Relaxed structures from a DFT study of one Ag atom on free-standing monolayer 1H-TaS2 with one Ta vacancy

They can include metastable forms and reference structures, such as a clean host or a free molecule. Learned potentials proposed many of the starting structures, and made any amorphous part.

A slab (S32Ta15, net moment 1.2 μB), relaxed in rev-vdW-DF2:
47
Lattice="13.3021 0 0 -6.6511 11.52 0 0 0 17" pbc="T T F"
S -4.91 10.514 6.849
S 6.639 1.913 6.935
S -0.002 2.022 6.851
S -1.689 4.811 6.941
S 1.683 4.808 6.932
S 4.981 4.804 6.922
S 8.313 4.814 6.935
S -3.337 7.669 6.935
S 3.329 7.659 6.933
S 4.903 10.513 6.856
S -1.658 10.574 6.935
S 1.641 10.577 6.942
S 3.293 1.903 6.969
S 9.987 1.913 6.982
S -0.001 7.681 6.994
S 6.649 7.717 6.971
Ta -1.536 2.851 8.498
Ta 1.56 2.866 8.498
Ta 4.976 2.901 8.499
Ta 8.283 2.898 8.499
Ta 0.007 5.682 8.499
Ta -3.323 5.773 8.499
Ta 3.328 5.758 8.499
Ta 6.626 5.759 8.5
Ta -1.724 8.675 8.499
Ta 1.734 8.672 8.499
Ta 4.949 8.735 8.501
Ta -4.955 8.758 8.5
Ta -3.413 11.431 8.499
Ta 3.414 11.425 8.5
Ta -0.01 11.51 8.5
S 3.292 1.903 10.028
S 9.987 1.914 10.017
S -0.001 7.68 10.005
S 6.649 7.716 10.03
S 6.639 1.913 10.064
S -0.002 2.018 10.143
S -1.689 4.81 10.056
S 1.682 4.807 10.066
S 4.981 4.803 10.077
S 8.313 4.813 10.064
S -3.336 7.668 10.063
S 3.328 7.658 10.067
S 4.901 10.511 10.146
S -1.659 10.574 10.063
S 1.641 10.577 10.057
S -4.909 10.513 10.151

A slab (S32Ta15), relaxed in rev-vdW-DF2:
47
Lattice="13.3021 0 0 -6.6511 11.52 0 0 0 17" pbc="T T F"
S -4.862 10.474 6.706
S 4.821 10.457 6.664
S -3.296 7.603 6.843
S 3.281 7.596 6.828
S 6.652 7.655 6.783
S 6.638 1.927 6.882
S 4.954 4.776 6.873
S 8.342 4.785 6.878
S -0.006 7.645 6.943
S -1.677 10.57 6.871
S 1.644 10.569 6.86
S 3.26 1.912 7
S 10.016 1.927 6.982
S -1.669 4.744 6.962
S 1.654 4.732 6.959
S -0.01 1.826 7.056
Ta 4.959 8.747 8.269
Ta -4.961 8.754 8.285
Ta 6.638 5.754 8.394
Ta -1.727 8.669 8.428
Ta 1.732 8.668 8.417
Ta -0.009 11.505 8.407
Ta 4.993 2.894 8.48
Ta 8.276 2.897 8.47
Ta 0.003 5.688 8.502
Ta -3.32 5.774 8.473
Ta 3.32 5.767 8.462
Ta -3.405 11.438 8.502
Ta 3.402 11.439 8.466
Ta -1.54 2.838 8.566
Ta 1.545 2.843 8.59
S 6.645 7.757 9.841
S 5.004 10.599 9.929
S 6.647 1.893 10.022
S 9.955 1.903 10.023
S 5.003 4.833 10.016
S 8.291 4.833 10.012
S -3.38 7.732 9.97
S 0.003 7.717 9.954
S 3.383 7.733 9.957
S -4.978 10.575 9.987
S -1.637 10.579 9.997
S 1.639 10.583 9.978
S 3.335 1.904 10.054
S -1.709 4.866 10.071
S 1.709 4.874 10.076
S -0.001 2.21 10.336

A slab (S32Ta15), relaxed in rev-vdW-DF2:
47
Lattice="13.3021 0 0 -6.6511 11.52 0 0 0 17" pbc="T T F"
S 9.974 1.986 6.805
S 3.251 7.614 6.772
S 6.703 7.649 6.814
S 1.561 10.528 6.773
S 6.579 1.934 6.88
S -0.004 2.017 6.878
S 4.958 4.746 6.882
S -1.711 4.816 6.917
S 8.301 4.794 6.918
S -3.34 7.639 6.915
S -0.056 7.654 6.933
S -4.914 10.518 6.881
S 4.973 10.557 6.925
S 3.249 1.881 7.046
S 1.648 4.771 6.965
S -1.697 10.57 6.963
Ta 9.801 0.082 8.265
Ta 4.969 8.461 8.271
Ta 6.682 0.045 8.443
Ta 8.262 2.841 8.441
Ta -1.564 2.883 8.426
Ta 6.599 5.737 8.446
Ta 3.367 5.771 8.445
Ta 1.686 8.648 8.389
Ta -4.934 8.729 8.432
Ta 4.96 2.877 8.509
Ta -0.02 5.71 8.49
Ta -3.323 5.772 8.503
Ta -1.722 8.663 8.489
Ta 1.512 2.851 8.6
Ta -3.434 11.409 8.599
S 5.394 10.802 8.979
S 10.006 1.863 9.938
S 6.614 7.741 9.939
S -1.7 4.789 10.045
S 8.276 4.776 10.014
S 1.711 4.872 10.039
S 0.025 7.702 9.986
S 3.344 7.744 9.957
S 1.722 10.544 9.951
S -1.577 10.575 10.037
S 3.306 1.914 10.096
S 6.643 1.912 10.052
S 4.972 4.809 10.054
S -3.352 7.658 10.05
S -0.017 2.119 10.22
S -4.822 10.451 10.228

A slab (S32Ta15, net moment 0.6 μB), relaxed in rev-vdW-DF2:
47
Lattice="13.3021 0 0 -6.6511 11.52 0 0 0 17" pbc="T T F"
S -4.755 10.425 6.677
S -3.299 7.616 6.93
S -1.599 10.568 6.931
S 3.303 1.936 6.969
S 6.669 1.923 6.989
S -1.653 4.735 7.043
S 1.687 4.81 7.009
S 4.965 4.811 6.966
S 8.322 4.781 6.99
S 3.322 7.647 7.002
S 0.029 7.661 7.049
S 6.627 7.686 6.957
S 4.999 10.545 7.038
S 1.72 10.582 7.037
S 0.015 1.905 7.057
S 10.024 1.894 7.166
Ta -4.969 8.772 8.428
Ta -3.43 11.436 8.44
Ta 1.568 2.864 8.528
Ta 4.98 2.907 8.532
Ta -3.318 5.768 8.532
Ta 6.623 5.753 8.528
Ta -1.722 8.673 8.503
Ta 4.955 8.727 8.512
Ta -0.004 11.509 8.528
Ta 8.28 2.898 8.604
Ta 0.001 5.683 8.583
Ta 3.325 5.761 8.585
Ta 1.731 8.676 8.578
Ta -1.545 2.846 8.725
Ta 3.411 11.435 8.719
S 3.292 1.875 10.028
S -3.382 7.722 10.043
S 6.672 7.734 10.017
S -5.06 10.601 9.974
S -1.722 10.587 10.044
S 6.606 1.903 10.12
S 1.677 4.803 10.14
S 4.993 4.799 10.128
S 8.303 4.847 10.119
S -0.028 7.698 10.059
S 3.336 7.673 10.135
S 9.935 1.942 10.205
S -1.722 4.881 10.159
S 1.565 10.571 10.154
S -0.013 2.1 10.323
S 4.842 10.493 10.299

A slab (S32Ta15, net moment 0.3 μB), relaxed in rev-vdW-DF2:
47
Lattice="13.3021 0 0 -6.6511 11.52 0 0 0 17" pbc="T T F"
S 4.766 10.433 6.648
S 6.625 1.926 6.935
S 4.959 4.77 6.931
S 8.342 4.799 6.928
S -3.309 7.621 6.922
S 3.281 7.592 6.871
S 6.661 7.661 6.857
S -4.944 10.509 6.869
S 1.61 10.566 6.892
S 10.001 1.936 6.98
S 1.646 4.72 7.008
S -1.682 4.774 6.997
S -0.022 7.649 6.996
S -1.713 10.575 6.951
S -0.016 1.852 7.073
S 3.255 1.9 7.09
Ta 4.96 8.758 8.325
Ta -4.96 8.745 8.384
Ta 3.414 11.434 8.449
Ta 4.993 2.892 8.548
Ta 8.28 2.899 8.501
Ta 0.008 5.686 8.548
Ta 6.643 5.75 8.454
Ta -3.32 5.776 8.538
Ta 3.317 5.764 8.5
Ta -1.724 8.675 8.501
Ta 1.73 8.669 8.454
Ta -0.011 11.506 8.464
Ta -1.544 2.846 8.551
Ta -3.403 11.443 8.619
Ta 1.546 2.845 8.677
S 6.633 7.75 9.913
S 5.04 10.608 9.927
S 9.975 1.89 10.02
S 0.016 7.713 10.006
S 3.386 7.734 9.993
S 1.676 10.589 10.004
S 3.347 1.921 10.146
S 6.666 1.896 10.073
S -1.695 4.841 10.109
S 4.999 4.84 10.071
S 8.296 4.819 10.067
S 1.716 4.883 10.13
S -3.364 7.714 10.051
S -4.92 10.546 10.136
S -1.604 10.574 10.08
S -0.001 2.174 10.352

A slab (S32Ta15), relaxed in rev-vdW-DF2:
47
Lattice="13.3021 0 0 -6.6511 11.52 0 0 0 17" pbc="T T F"
S 4.77 10.435 6.65
S 6.624 1.925 6.934
S 4.959 4.77 6.93
S 8.341 4.8 6.927
S -3.309 7.622 6.921
S 3.281 7.592 6.87
S 6.661 7.662 6.855
S -4.937 10.508 6.864
S 1.61 10.567 6.891
S 10.001 1.937 6.98
S 1.646 4.721 7.007
S -1.682 4.774 6.998
S -0.022 7.648 6.995
S -1.712 10.575 6.951
S -0.017 1.854 7.072
S 3.255 1.899 7.089
Ta 4.96 8.757 8.324
Ta -4.96 8.746 8.383
Ta 3.414 11.434 8.448
Ta 4.992 2.893 8.547
Ta 8.279 2.9 8.5
Ta 0.008 5.686 8.548
Ta -3.32 5.775 8.537
Ta 3.318 5.764 8.5
Ta 6.641 5.751 8.453
Ta -1.724 8.675 8.5
Ta 1.731 8.669 8.452
Ta -0.011 11.506 8.464
Ta -1.545 2.846 8.552
Ta -3.404 11.442 8.618
Ta 1.547 2.846 8.676
S 6.633 7.751 9.911
S 5.037 10.607 9.929
S 9.974 1.89 10.02
S -3.364 7.714 10.05
S 0.017 7.714 10.005
S 3.386 7.734 9.992
S 1.676 10.589 10.002
S 3.346 1.92 10.145
S 6.665 1.896 10.072
S -1.696 4.841 10.109
S 4.999 4.84 10.071
S 8.295 4.82 10.066
S 1.717 4.882 10.13
S -4.919 10.541 10.137
S -1.604 10.575 10.079
S -0.001 2.171 10.35

A slab (S32Ta15, net moment 0.5 μB), relaxed in rev-vdW-DF2:
47
Lattice="13.3021 0 0 -6.6511 11.52 0 0 0 17" pbc="T T F"
S 0.005 2.159 6.653
S 3.351 1.913 6.85
S -4.906 10.531 6.845
S 6.672 1.889 6.922
S -1.687 4.83 6.888
S 5.003 4.831 6.923
S 8.302 4.81 6.927
S 1.721 4.873 6.867
S -3.355 7.703 6.939
S -1.597 10.567 6.912
S 9.983 1.882 6.981
S 0.022 7.704 6.988
S 3.389 7.723 7
S 1.685 10.582 6.992
S 6.638 7.741 7.074
S 5.048 10.601 7.069
Ta 1.554 2.839 8.322
Ta 4.997 2.884 8.448
Ta 0.014 5.679 8.449
Ta -3.399 11.433 8.374
Ta -1.54 2.84 8.452
Ta 8.285 2.892 8.496
Ta 6.647 5.742 8.537
Ta -3.314 5.768 8.456
Ta 3.323 5.756 8.495
Ta -1.719 8.668 8.491
Ta 1.735 8.662 8.54
Ta -0.006 11.499 8.529
Ta -4.954 8.738 8.599
Ta 3.42 11.426 8.552
Ta 4.966 8.749 8.66
S -0.012 1.85 9.93
S 3.261 1.89 9.906
S 10.004 1.93 10.02
S 1.652 4.715 9.99
S -1.678 4.771 10.001
S -0.016 7.643 9.998
S -1.709 10.568 10.041
S 6.629 1.917 10.06
S 4.966 4.763 10.064
S 8.346 4.794 10.065
S -3.307 7.618 10.068
S 3.287 7.588 10.121
S 6.667 7.657 10.13
S -4.944 10.504 10.116
S 1.613 10.559 10.103
S 4.769 10.424 10.347

A slab (S32Ta15), relaxed in rev-vdW-DF2:
47
Lattice="13.3021 0 0 -6.6511 11.52 0 0 0 17" pbc="T T F"
S -4.788 10.437 6.648
S 6.646 7.649 6.819
S 4.917 10.484 6.808
S 6.655 1.919 6.911
S 4.96 4.779 6.894
S 8.341 4.77 6.91
S -3.285 7.587 6.854
S 3.298 7.604 6.879
S -1.636 10.558 6.876
S 1.688 10.567 6.916
S 3.277 1.915 6.975
S -1.652 4.719 6.994
S 1.673 4.751 6.974
S 0.017 7.639 6.971
S 0.001 1.836 7.07
S 10.029 1.906 7.059
Ta 4.965 8.721 8.337
Ta -4.961 8.758 8.296
Ta 6.634 5.746 8.427
Ta -1.721 8.658 8.437
Ta 0 11.498 8.436
Ta 4.992 2.893 8.487
Ta 8.28 2.888 8.517
Ta 0.004 5.678 8.527
Ta -3.316 5.763 8.484
Ta 3.33 5.759 8.501
Ta 1.738 8.663 8.466
Ta -3.41 11.428 8.459
Ta -1.531 2.828 8.647
Ta 1.556 2.844 8.557
Ta 3.404 11.434 8.568
S 6.665 7.745 9.881
S -5.022 10.585 9.938
S 3.322 1.88 10.029
S 6.63 1.886 10.048
S 5.007 4.812 10.047
S 8.297 4.835 10.041
S -3.384 7.733 9.973
S -0.005 7.707 9.981
S 3.375 7.711 10.014
S -1.668 10.576 9.994
S 1.608 10.568 10.037
S 9.944 1.913 10.1
S 1.704 4.845 10.092
S -1.716 4.876 10.103
S 4.952 10.565 10.056
S 0.005 2.19 10.352

A slab (S32Ta15, net moment 0.7 μB), relaxed in rev-vdW-DF2:
47
Lattice="13.3021 0 0 -6.6511 11.52 0 0 0 17" pbc="T T F"
S -4.765 10.422 6.673
S 3.304 1.932 6.94
S -3.312 7.622 6.922
S -1.6 10.564 6.918
S 0.012 1.928 7.005
S 6.665 1.917 6.978
S -1.663 4.739 7.019
S 1.684 4.819 6.986
S 4.961 4.812 6.956
S 8.31 4.78 6.978
S 0.023 7.662 7.036
S 3.326 7.654 7.004
S 6.618 7.691 6.969
S 1.716 10.58 7.034
S 10.013 1.885 7.149
S 5.006 10.555 7.057
Ta -4.975 8.765 8.442
Ta -3.436 11.432 8.412
Ta 1.562 2.86 8.491
Ta 4.974 2.902 8.514
Ta 6.617 5.747 8.524
Ta -3.325 5.764 8.514
Ta -1.727 8.67 8.492
Ta 4.946 8.728 8.531
Ta -0.012 11.505 8.524
Ta 8.274 2.895 8.592
Ta -0.004 5.678 8.561
Ta 3.316 5.755 8.575
Ta 1.722 8.672 8.572
Ta -1.556 2.845 8.695
Ta 3.408 11.429 8.712
S 3.278 1.87 10
S -3.383 7.708 10.036
S -0.038 7.687 10.046
S 6.665 7.724 10.027
S -5.067 10.595 9.968
S -1.737 10.582 10.033
S 6.598 1.901 10.107
S 1.663 4.784 10.119
S 4.982 4.789 10.117
S 8.301 4.84 10.109
S -1.726 4.869 10.137
S 3.317 7.656 10.133
S 1.555 10.565 10.149
S 9.933 1.94 10.189
S -0.027 2.058 10.268
S 4.805 10.466 10.327

A slab (S32Ta15), relaxed in rev-vdW-DF2:
47
Lattice="13.3021 0 0 -6.6511 11.52 0 0 0 17" pbc="T T F"
S -4.776 10.428 6.646
S 3.322 1.937 6.867
S 6.672 1.913 6.942
S 0.016 1.974 6.9
S 1.692 4.843 6.926
S 4.969 4.824 6.92
S 8.304 4.787 6.943
S -3.319 7.637 6.895
S -1.584 10.567 6.879
S -1.667 4.753 6.964
S 0.027 7.672 7
S 3.343 7.674 6.989
S 6.614 7.708 6.97
S 1.726 10.585 7.017
S 10.006 1.879 7.109
S 5.034 10.582 7.077
Ta -3.437 11.432 8.337
Ta 1.566 2.857 8.401
Ta -4.972 8.762 8.447
Ta 4.973 2.901 8.464
Ta -0.001 5.678 8.51
Ta 6.619 5.747 8.503
Ta -3.323 5.765 8.471
Ta 3.313 5.753 8.535
Ta -1.725 8.675 8.459
Ta 1.72 8.674 8.549
Ta 4.947 8.737 8.544
Ta -0.013 11.506 8.501
Ta -1.565 2.849 8.634
Ta 8.274 2.899 8.555
Ta 3.416 11.428 8.692
S 3.267 1.868 9.929
S -5.056 10.586 9.944
S -3.373 7.691 10.009
S -0.043 7.676 10.01
S 6.668 7.712 10.026
S -1.751 10.582 9.995
S 6.593 1.908 10.071
S 9.938 1.947 10.15
S -0.037 1.988 10.148
S 1.651 4.755 10.061
S 4.975 4.78 10.079
S 8.308 4.838 10.076
S -1.721 4.856 10.085
S 3.3 7.634 10.111
S 1.548 10.564 10.128
S 4.763 10.432 10.354

A slab (S32Ta15, net moment 0.6 μB), relaxed in rev-vdW-DF2:
47
Lattice="13.3021 0 0 -6.6511 11.52 0 0 0 17" pbc="T T F"
S 4.757 10.425 6.673
S 3.3 7.609 6.92
S 6.681 7.684 6.941
S 1.602 10.571 6.928
S 6.628 1.928 6.981
S 9.996 1.948 6.982
S 1.66 4.733 7.034
S -1.68 4.809 7.019
S 4.981 4.777 6.977
S 8.348 4.82 6.975
S -3.314 7.65 6.994
S -0.014 7.663 7.041
S -4.977 10.543 6.994
S -1.717 10.584 7.019
S -0.012 1.896 7.058
S 3.27 1.893 7.143
Ta 4.974 8.761 8.409
Ta 3.434 11.438 8.443
Ta -1.538 2.858 8.536
Ta 8.293 2.908 8.529
Ta 3.331 5.766 8.534
Ta 6.653 5.754 8.515
Ta 1.741 8.678 8.496
Ta -4.944 8.754 8.488
Ta 0.003 11.513 8.52
Ta 5.001 2.9 8.596
Ta 0.022 5.689 8.578
Ta -3.304 5.779 8.587
Ta -1.707 8.685 8.563
Ta 1.569 2.857 8.713
Ta -3.397 11.445 8.697
S 10.003 1.89 10.021
S 3.391 7.724 10.04
S 6.641 7.746 9.996
S 1.714 10.596 10.038
S 5.072 10.616 9.951
S 6.687 1.907 10.116
S -1.669 4.818 10.136
S 5.006 4.844 10.121
S 8.314 4.814 10.113
S -3.33 7.694 10.12
S 0.038 7.707 10.051
S -1.573 10.577 10.146
S 3.358 1.935 10.201
S 1.726 4.881 10.164
S 0.02 2.119 10.327
S -4.845 10.505 10.274

A slab (S32Ta15), relaxed in rev-vdW-DF2:
47
Lattice="13.3021 0 0 -6.6511 11.52 0 0 0 17" pbc="T T F"
S 4.765 10.432 6.653
S 8.353 4.811 6.949
S 3.296 7.601 6.893
S 6.678 7.673 6.892
S -4.956 10.527 6.931
S 1.611 10.571 6.909
S 6.633 1.93 6.958
S 10.006 1.945 6.98
S 1.658 4.724 7.024
S -1.674 4.793 7.009
S 4.976 4.775 6.954
S -3.303 7.635 6.955
S -0.012 7.657 7.017
S -1.71 10.583 6.983
S -0.007 1.871 7.074
S 3.269 1.899 7.121
Ta -4.945 8.749 8.429
Ta 4.975 8.765 8.358
Ta 3.432 11.438 8.444
Ta -1.535 2.854 8.543
Ta 8.294 2.906 8.514
Ta 3.329 5.768 8.516
Ta 6.657 5.753 8.482
Ta -1.709 8.683 8.53
Ta 1.741 8.675 8.472
Ta 0.002 11.512 8.49
Ta 5.005 2.897 8.573
Ta 0.022 5.691 8.564
Ta -3.305 5.781 8.563
Ta 1.564 2.852 8.704
Ta -3.391 11.448 8.661
S 6.643 7.751 9.947
S 5.064 10.614 9.934
S 9.995 1.89 10.02
S 0.033 7.714 10.028
S 3.398 7.734 10.012
S 1.703 10.596 10.018
S 6.685 1.903 10.094
S -1.675 4.834 10.123
S 5.01 4.846 10.094
S 8.311 4.819 10.089
S 1.73 4.888 10.149
S -3.342 7.709 10.084
S -1.58 10.578 10.113
S 3.362 1.931 10.179
S -4.879 10.532 10.199
S 0.015 2.154 10.347

A slab (S32Ta15, net moment 0.7 μB), relaxed in rev-vdW-DF2:
47
Lattice="13.3021 0 0 -6.6511 11.52 0 0 0 17" pbc="T T F"
S -0.002 2.178 6.654
S 6.623 1.892 6.941
S 9.94 1.921 6.886
S 1.695 4.84 6.898
S 5 4.812 6.938
S 8.294 4.84 6.946
S -1.72 4.878 6.889
S 1.598 10.572 6.944
S 4.926 10.554 6.897
S 3.313 1.882 6.971
S -3.386 7.733 7.013
S -0.013 7.708 7.005
S 3.362 7.705 6.963
S -1.682 10.581 6.997
S 6.662 7.747 7.092
S -5.034 10.592 7.054
Ta -1.537 2.835 8.345
Ta 1.555 2.851 8.448
Ta 3.403 11.435 8.411
Ta 4.986 2.899 8.506
Ta 8.277 2.893 8.469
Ta 0.001 5.681 8.463
Ta -3.32 5.767 8.508
Ta 3.325 5.762 8.483
Ta 1.733 8.669 8.515
Ta -3.417 11.433 8.545
Ta -0.005 11.503 8.55
Ta 6.628 5.75 8.555
Ta -1.725 8.664 8.552
Ta 4.957 8.726 8.628
Ta -4.966 8.763 8.676
S 0.001 1.849 9.932
S 10.025 1.907 9.926
S 3.278 1.922 10.027
S -1.657 4.727 9.999
S 1.671 4.764 10.02
S 0.014 7.646 10.016
S 6.654 1.923 10.076
S 4.957 4.788 10.093
S 8.333 4.776 10.075
S -3.293 7.597 10.132
S 3.299 7.615 10.098
S -1.634 10.563 10.115
S 1.687 10.572 10.065
S 6.638 7.661 10.153
S 4.924 10.496 10.155
S -4.784 10.438 10.346

A slab (S32Ta15), relaxed in rev-vdW-DF2:
47
Lattice="13.3021 0 0 -6.6511 11.52 0 0 0 17" pbc="T T F"
S -0.001 2.199 6.655
S 9.943 1.914 6.922
S -1.718 4.876 6.909
S 1.701 4.855 6.915
S 3.321 1.888 6.969
S 6.631 1.89 6.962
S 5.002 4.82 6.964
S 8.292 4.838 6.97
S -3.387 7.736 7.031
S -0.007 7.712 7.029
S 3.373 7.719 7.002
S -1.665 10.58 7.01
S 1.611 10.574 6.98
S 4.958 10.576 6.975
S 6.657 7.751 7.132
S -5.018 10.587 7.058
Ta -1.536 2.833 8.377
Ta 1.549 2.846 8.439
Ta 4.989 2.896 8.519
Ta 8.276 2.892 8.497
Ta 0 5.683 8.482
Ta -3.32 5.768 8.522
Ta 3.323 5.763 8.511
Ta 1.733 8.667 8.549
Ta -3.412 11.433 8.535
Ta 3.4 11.437 8.459
Ta 6.632 5.751 8.585
Ta -1.727 8.663 8.569
Ta -0.005 11.502 8.575
Ta 4.96 8.729 8.683
Ta -4.965 8.76 8.712
S -0.004 1.835 9.937
S 3.269 1.917 10.023
S 10.023 1.913 9.963
S -1.66 4.727 10.017
S 1.665 4.748 10.033
S 0.007 7.643 10.039
S 6.648 1.923 10.1
S 4.955 4.781 10.115
S 8.338 4.776 10.101
S 3.29 7.604 10.137
S -1.649 10.564 10.129
S 1.674 10.57 10.101
S -3.291 7.593 10.153
S 6.643 7.652 10.193
S 4.893 10.48 10.228
S -4.806 10.447 10.345

A slab (S32Ta15), relaxed in rev-vdW-DF2:
47
Lattice="13.3021 0 0 -6.6511 11.52 0 0 0 17" pbc="T T F"
S -0.003 2.126 6.775
S 4.807 10.459 6.774
S 9.976 1.92 6.915
S 6.629 1.918 6.952
S 1.682 4.796 6.952
S 5.005 4.79 6.98
S 8.304 4.82 6.953
S -1.729 4.878 6.967
S -0.049 7.708 7.011
S 3.338 7.665 6.952
S -3.366 7.759 7.046
S -1.752 10.555 7.046
S 1.562 10.578 6.967
S 3.267 1.863 7.053
S 6.671 7.759 7.054
S -5.445 10.823 8.056
Ta -1.516 2.852 8.407
Ta 3.423 11.406 8.407
Ta 4.997 2.865 8.549
Ta 8.316 2.878 8.491
Ta 0.009 5.723 8.511
Ta 3.294 5.778 8.504
Ta 6.668 5.76 8.549
Ta 1.699 8.65 8.511
Ta 6.605 0.038 8.552
Ta 1.559 2.899 8.568
Ta 9.921 5.781 8.552
Ta -1.696 8.659 8.61
Ta 4.92 8.72 8.567
Ta 3.467 0.083 8.731
Ta 8.313 8.475 8.732
S 10.029 1.889 9.954
S -1.673 4.783 10.032
S 1.672 10.576 10.032
S 6.687 1.939 10.107
S -0.015 2.025 10.123
S 1.684 4.82 10.091
S 4.983 4.803 10.082
S 8.315 4.759 10.107
S 0.028 7.663 10.072
S 3.319 7.652 10.091
S 4.89 10.52 10.122
S -4.987 10.559 10.099
S 3.303 1.988 10.192
S -3.273 7.626 10.226
S 6.58 7.665 10.192
S -1.59 10.541 10.225

A slab (S32Ta15), relaxed in rev-vdW-DF2:
47
Lattice="13.3021 0 0 -6.6511 11.52 0 0 0 17" pbc="T T F"
S 9.925 1.905 6.835
S -1.694 4.906 6.844
S 1.656 4.864 6.841
S 4.836 10.492 6.848
S 3.341 1.877 6.926
S 6.656 1.919 6.943
S 8.285 4.83 6.881
S -0.028 7.707 6.922
S -1.705 10.535 6.949
S 1.595 10.563 6.935
S 5.01 4.833 6.958
S -3.335 7.708 6.975
S 3.335 7.696 6.98
S 6.641 7.73 7.024
S -0.022 1.886 7.17
S -5.276 10.659 7.746
Ta 1.796 3.038 8.404
Ta 11.437 3.032 8.362
Ta 3.364 11.451 8.397
Ta 5.007 2.894 8.5
Ta 8.311 2.963 8.469
Ta 3.297 5.744 8.49
Ta 6.716 5.73 8.531
Ta 9.923 5.733 8.501
Ta -0.012 5.77 8.459
Ta -1.661 8.634 8.542
Ta 1.608 8.62 8.499
Ta -0.034 11.514 8.509
Ta 3.525 0.042 8.606
Ta 8.343 8.401 8.645
Ta 4.942 8.712 8.598
S -0.063 1.647 9.281
S -5.028 10.567 9.852
S 6.686 1.933 10.044
S 10.001 1.896 9.977
S -1.649 4.787 10.029
S 1.679 10.574 10.019
S 3.292 1.966 10.081
S 1.613 4.79 10.055
S 4.984 4.817 10.054
S 8.319 4.773 10.119
S 0.006 7.65 10.077
S 3.284 7.635 10.06
S 4.852 10.476 10.141
S -3.251 7.608 10.158
S 6.604 7.658 10.165
S -1.611 10.534 10.161

A slab (S32Ta15), relaxed in rev-vdW-DF2:
47
Lattice="13.3021 0 0 -6.6511 11.52 0 0 0 17" pbc="T T F"
S 3.329 1.929 6.909
S 6.649 1.926 6.928
S 9.958 1.931 6.906
S -1.658 4.846 6.894
S 1.644 4.848 6.896
S 4.986 4.802 6.932
S 8.307 4.799 6.928
S -3.288 7.67 6.894
S -0.005 7.683 6.895
S 3.275 7.672 6.896
S 6.645 7.672 6.91
S -1.635 10.533 6.894
S 1.626 10.533 6.894
S -0.009 1.83 7.431
S -5.081 10.614 7.433
S 5.063 10.613 7.432
Ta 6.642 0.011 8.5
Ta 3.576 0.067 8.499
Ta 9.713 0.077 8.5
Ta 5.018 2.9 8.5
Ta 8.274 2.903 8.5
Ta 1.845 3.066 8.499
Ta 11.441 3.069 8.499
Ta 6.649 5.724 8.5
Ta -0.012 5.822 8.5
Ta 3.325 5.76 8.5
Ta 9.962 5.762 8.5
Ta 4.918 8.389 8.499
Ta 8.381 8.39 8.499
Ta -1.613 8.612 8.501
Ta 1.603 8.619 8.5
S -0.009 1.828 9.564
S -5.082 10.614 9.565
S 5.063 10.613 9.565
S 3.329 1.929 10.089
S 6.649 1.926 10.072
S 9.959 1.93 10.094
S -1.658 4.845 10.106
S 1.644 4.846 10.103
S 4.986 4.801 10.067
S 8.307 4.799 10.072
S -3.289 7.67 10.106
S -0.005 7.683 10.106
S 3.275 7.672 10.103
S 6.645 7.673 10.089
S -1.636 10.533 10.106
S 1.626 10.533 10.106

A slab (AgS32Ta15), relaxed in rev-vdW-DF2:
48
Lattice="13.3021 0 0 -6.6511 11.52 0 0 0 17" pbc="T T F"
S -3.245 7.605 6.634
S -1.558 10.528 6.634
S 3.305 2.021 6.671
S 6.553 7.647 6.671
S 6.731 1.931 6.776
S 8.344 4.726 6.776
S 1.681 4.805 6.76
S 5.03 4.776 6.752
S 0.044 7.654 6.796
S 3.331 7.662 6.76
S -4.958 10.543 6.759
S -1.68 4.737 6.87
S 1.709 10.606 6.87
S 0.011 1.907 6.961
S 10.093 1.852 7.007
S 5.005 10.557 6.961
Ta 3.512 0.121 8.098
Ta 8.302 8.418 8.098
Ta 6.609 0.032 8.33
Ta 5.017 2.857 8.309
Ta 6.686 5.746 8.309
Ta 3.335 5.754 8.292
Ta 9.928 5.781 8.33
Ta -1.675 8.647 8.256
Ta 8.345 2.862 8.41
Ta 1.592 2.959 8.357
Ta 0.019 5.713 8.365
Ta 1.713 8.647 8.365
Ta 4.885 8.662 8.357
Ta -1.484 2.906 8.536
Ta 3.392 11.352 8.536
S -5.288 10.733 8.853
S 3.291 1.858 9.827
S 6.688 7.741 9.827
S -3.365 7.767 9.813
S -1.758 10.551 9.813
S 6.637 1.913 9.925
S 5.021 4.781 9.863
S 8.313 4.815 9.925
S -1.717 4.945 9.939
S 1.739 4.878 9.91
S 3.296 7.575 9.91
S -0.045 7.706 9.854
S 1.51 10.534 9.939
S 10 1.907 10.027
Ag 12.814 0.282 10.291
S 0.107 2.523 10.366
S 4.519 10.166 10.366

A slab (AgS32Ta15), relaxed in rev-vdW-DF2:
48
Lattice="13.3021 0 0 -6.6511 11.52 0 0 0 17" pbc="T T F"
S -0.014 2.113 6.742
S -4.831 10.453 6.738
S 3.333 1.925 6.816
S -1.662 4.843 6.848
S 1.681 4.848 6.802
S 8.288 4.795 6.847
S -1.616 10.556 6.802
S 6.675 1.917 6.886
S 9.98 1.854 6.923
S 4.993 4.829 6.882
S -3.291 7.655 6.853
S 0.014 7.69 6.895
S 3.345 7.683 6.929
S 6.599 7.723 6.924
S 4.914 10.519 6.909
S 1.671 10.579 6.934
Ag 0.29 0.169 8.196
Ta 1.664 2.931 8.349
Ta -3.283 11.491 8.35
Ta 4.984 2.885 8.411
Ta 8.317 2.925 8.45
Ta 11.595 2.927 8.396
Ta 0.043 5.743 8.416
Ta 3.287 5.737 8.442
Ta 9.924 5.717 8.425
Ta 8.336 8.592 8.4
Ta -1.662 8.684 8.415
Ta -0.044 11.503 8.443
Ta 6.677 5.746 8.452
Ta 1.684 8.653 8.474
Ta 4.923 8.72 8.553
Ta 3.369 11.418 8.557
S -0.038 1.942 9.885
S 3.278 1.893 9.917
S -4.989 10.524 9.89
S 6.642 1.924 9.987
S 9.998 1.92 10.009
S -1.653 4.825 9.973
S 1.642 4.758 10.003
S 4.982 4.796 9.991
S 8.306 4.804 10.037
S 3.281 7.605 10.037
S -3.302 7.671 9.97
S -0.034 7.661 9.974
S 6.663 7.707 10.011
S -1.713 10.562 10.002
S 1.57 10.563 10.035
S 4.751 10.424 10.262
